Relaxed surfaces of V5Se8 (C2/m)

Miller indices refer to the conventional cell with roughly a = 11.9 Å, b = 7.1 Å, c = 8.4 Å, beta = 133.1°. A slab's termination, or an adsorbate's site, needn't be the most stable one. Unless it was free, the lattice is the bulk crystal's, which may come from another functional.

A (20-1) slab (32 Se and 20 V atoms, net moment 31.9 μB), relaxed in RPBE:
52
Lattice="7.199 0 0 -0.3323 12.655 0 0 0 26.6288" pbc="T T F"
V 7.182 0.047 7.984
Se 3.538 2.166 8.634
Se 6.96 8.391 8.586
Se 5.346 5.288 8.7
Se 1.595 11.6 8.73
Se -0.024 2.271 8.77
Se 3.411 8.389 8.788
Se 5.043 11.556 8.945
Se 1.744 5.331 9.05
V 5.106 3.245 10.242
V 3.764 6.366 10.208
V 6.972 6.528 10.245
V 1.428 9.283 10.203
V 0.123 0.097 10.322
V 3.545 0.321 10.336
V 1.967 3.118 10.312
V 5.287 9.187 10.28
Se 3.294 10.535 11.539
Se -0.11 4.222 11.598
Se -0.229 10.543 11.693
Se 5.436 1.154 11.752
Se 1.681 7.391 11.76
Se 1.806 1.132 11.854
Se 3.564 4.286 11.873
Se 5.311 7.366 11.893
V 1.595 9.542 13.244
V 5.473 3.233 13.385
Se 1.758 5.409 14.736
Se 3.504 8.489 14.756
Se 5.262 11.643 14.775
Se 0.099 2.232 14.936
Se 5.388 5.384 14.869
Se 1.633 11.621 14.877
Se -0.02 8.553 15.031
Se 3.774 2.24 15.09
V 0.079 0.023 16.307
V 1.781 3.589 16.348
V 5.101 9.657 16.317
V 3.523 12.454 16.293
V 5.64 3.493 16.425
V 0.096 6.247 16.384
V 3.304 6.409 16.421
V 1.962 9.53 16.387
Se 5.324 7.444 17.578
Se 2.026 1.219 17.684
Se 3.657 4.386 17.841
Se 5.473 1.175 17.899
Se 1.722 7.487 17.928
Se -0.107 10.504 17.859
Se 0.109 4.384 18.043
Se 3.531 10.609 17.995
V 0.219 0.073 18.645

A (20-1) slab with Cl added as an adsorbate (1 Cl, 32 Se and 20 V atoms, net moment 32.9 μB), relaxed in RPBE with the first 27 atoms held:
53
Lattice="7.199 0 0 -0.3323 12.655 0 0 0 26.6288" pbc="T T F"
V 7.182 0.047 6.734
Se 6.96 8.391 7.336
Se 3.538 2.166 7.384
Se -0.024 2.271 7.52
Se 5.346 5.288 7.45
Se 3.411 8.389 7.538
Se 1.595 11.6 7.48
Se 5.043 11.556 7.695
Se 1.744 5.331 7.8
V 5.106 3.245 8.992
V 3.764 6.366 8.958
V 6.972 6.528 8.995
V 5.287 9.187 9.03
V 1.428 9.283 8.953
V 0.123 0.097 9.072
V 3.545 0.321 9.086
V 1.967 3.118 9.062
Se -0.11 4.222 10.348
Se 3.294 10.535 10.289
Se -0.229 10.543 10.443
Se 5.436 1.154 10.502
Se 1.681 7.391 10.51
Se 1.806 1.132 10.604
Se 3.564 4.286 10.623
Se 5.311 7.366 10.643
V 1.595 9.542 11.994
V 5.473 3.233 12.135
Se 5.132 11.587 13.369
Se 1.75 5.394 13.507
Se 3.519 8.482 13.534
Se 5.381 5.382 13.615
Se 1.628 11.596 13.607
Se 0.059 2.231 13.66
Se 3.756 2.237 13.844
Se -0.004 8.557 13.804
V 6.788 12.582 14.858
V 1.744 3.542 15.11
V 0.083 6.241 15.139
V 2.003 9.534 15.141
V 5.179 9.746 15.084
V 3.545 12.474 15.055
V 5.618 3.497 15.183
V 3.284 6.377 15.203
Se 1.874 1.1 16.305
Se 5.306 7.48 16.296
Se 5.55 1.13 16.529
Se -0.087 10.634 16.515
Se 3.628 4.357 16.608
Se 1.71 7.492 16.684
Se 3.546 10.626 16.747
Se 0.084 4.375 16.801
V 0.202 0.093 17.777
Cl 0.339 0.171 19.963

A (20-1) slab (32 Se and 20 V atoms, net moment 33.9 μB), relaxed in RPBE with the first 27 atoms held:
52
Lattice="7.199 0 0 -0.3323 12.655 0 0 0 26.6288" pbc="T T F"
V 7.182 0.047 6.734
Se 6.96 8.391 7.336
Se 3.538 2.166 7.384
Se -0.024 2.271 7.52
Se 5.346 5.288 7.45
Se 3.411 8.389 7.538
Se 1.595 11.6 7.48
Se 5.043 11.556 7.695
Se 1.744 5.331 7.8
V 5.106 3.245 8.992
V 3.764 6.366 8.958
V 6.972 6.528 8.995
V 5.287 9.187 9.03
V 1.428 9.283 8.953
V 0.123 0.097 9.072
V 3.545 0.321 9.086
V 1.967 3.118 9.062
Se -0.11 4.222 10.348
Se 3.294 10.535 10.289
Se -0.229 10.543 10.443
Se 5.436 1.154 10.502
Se 1.681 7.391 10.51
Se 1.806 1.132 10.604
Se 3.564 4.286 10.623
Se 5.311 7.366 10.643
V 1.595 9.542 11.994
V 5.473 3.233 12.135
Se 5.185 11.617 13.422
Se 1.747 5.404 13.499
Se 3.516 8.493 13.534
Se 5.377 5.378 13.626
Se 1.64 11.608 13.6
Se 0.079 2.238 13.665
Se 3.764 2.241 13.844
Se -0.008 8.563 13.802
V -0.33 12.619 14.892
V 3.529 12.471 15.046
V 1.764 3.565 15.11
V 0.08 6.243 15.137
V 1.985 9.548 15.146
V 5.157 9.725 15.086
V 5.641 3.48 15.186
V 3.275 6.406 15.185
Se 5.309 7.471 16.303
Se 1.919 1.144 16.351
Se 5.506 1.153 16.597
Se 3.645 4.376 16.594
Se -0.092 10.594 16.584
Se 1.707 7.499 16.685
Se 0.098 4.385 16.804
Se 3.541 10.632 16.751
V 0.199 0.107 17.689
